Relaxed crystal structures

BaNiF5 (Immm), relaxed in r2SCAN+U:
{"group": "Immm", "cell": {"a": 5.543, "b": 7.983, "c": 4.256}, "sites": [["Ni", "2a", 0, 0, 0], ["Ba", "2d", 0.5, 0, 0.5], ["F", "2c", 0, 0, 0.5], ["F", "8n", 0.236, 0.1534, 0]]}

CaNiF5 (C2/m), relaxed in r2SCAN+U:
{"group": "C2/m", "cell": {"a": 9.789, "b": 3.933, "c": 5.991, "beta": 127.08}, "sites": [["Ni", "2a", 0, 0, 0], ["Ca", "2d", 0, 0.5, 0.5], ["F", "2b", 0, 0.5, 0], ["F", "4i", 0.2211, 0, 0.2895], ["F", "4i", 0.054, 0, 0.7545]]}

SrNiF5 (P42/mmc), relaxed in r2SCAN+U:
{"group": "P4_2/mmc", "cell": {"a": 5.346, "c": 7.676}, "sites": [["Ni", "2e", 0, 0, 0.25], ["Sr", "2c", 0, 0.5, 0], ["F", "2a", 0, 0, 0], ["F", "8n", 0.2389, 0.2389, 0.25]]}

PbNiPdF6 (Pc), relaxed in r2SCAN+U:
{"group": "Pn", "cell": {"a": 5.66, "b": 5.813, "c": 8.106, "beta": 89.97}, "sites": [["Pb", "2a", 0.989, 0.8079, 0.25], ["Ni", "2a", 0.0033, 0.2567, 0.0003], ["Pd", "2a", 0.5034, 0.7405, 0.0002], ["F", "2a", 0.0767, 0.2298, 0.2394], ["F", "2a", 0.9173, 0.2667, 0.7616], ["F", "2a", 0.7281, 0.0435, 0.0357], ["F", "2a", 0.2911, 0.4409, 0.9547], ["F", "2a", 0.8155, 0.5365, 0.0464], ["F", "2a", 0.2076, 0.9769, 0.9618]]}

PbNiPdF6 (P21), relaxed in r2SCAN+U:
{"group": "P2_1", "cell": {"a": 8.229, "b": 5.745, "c": 5.678, "beta": 89.9}, "sites": [["Pb", "2a", 0.228, 0.989, 0.7778], ["Ni", "2a", -0.0004, -0.03, 0.2552], ["Pd", "2a", 0.5003, -0.03, 0.253], ["F", "2a", 0.2376, 0.0082, 0.2198], ["F", "2a", 0.7625, 0.9111, 0.2573], ["F", "2a", 0.0182, 0.7149, 0.0037], ["F", "2a", 0.9814, 0.2222, 0.4969], ["F", "2a", 0.5014, 0.6396, 0.0813], ["F", "2a", 0.5354, 0.2984, 0.4189]]}
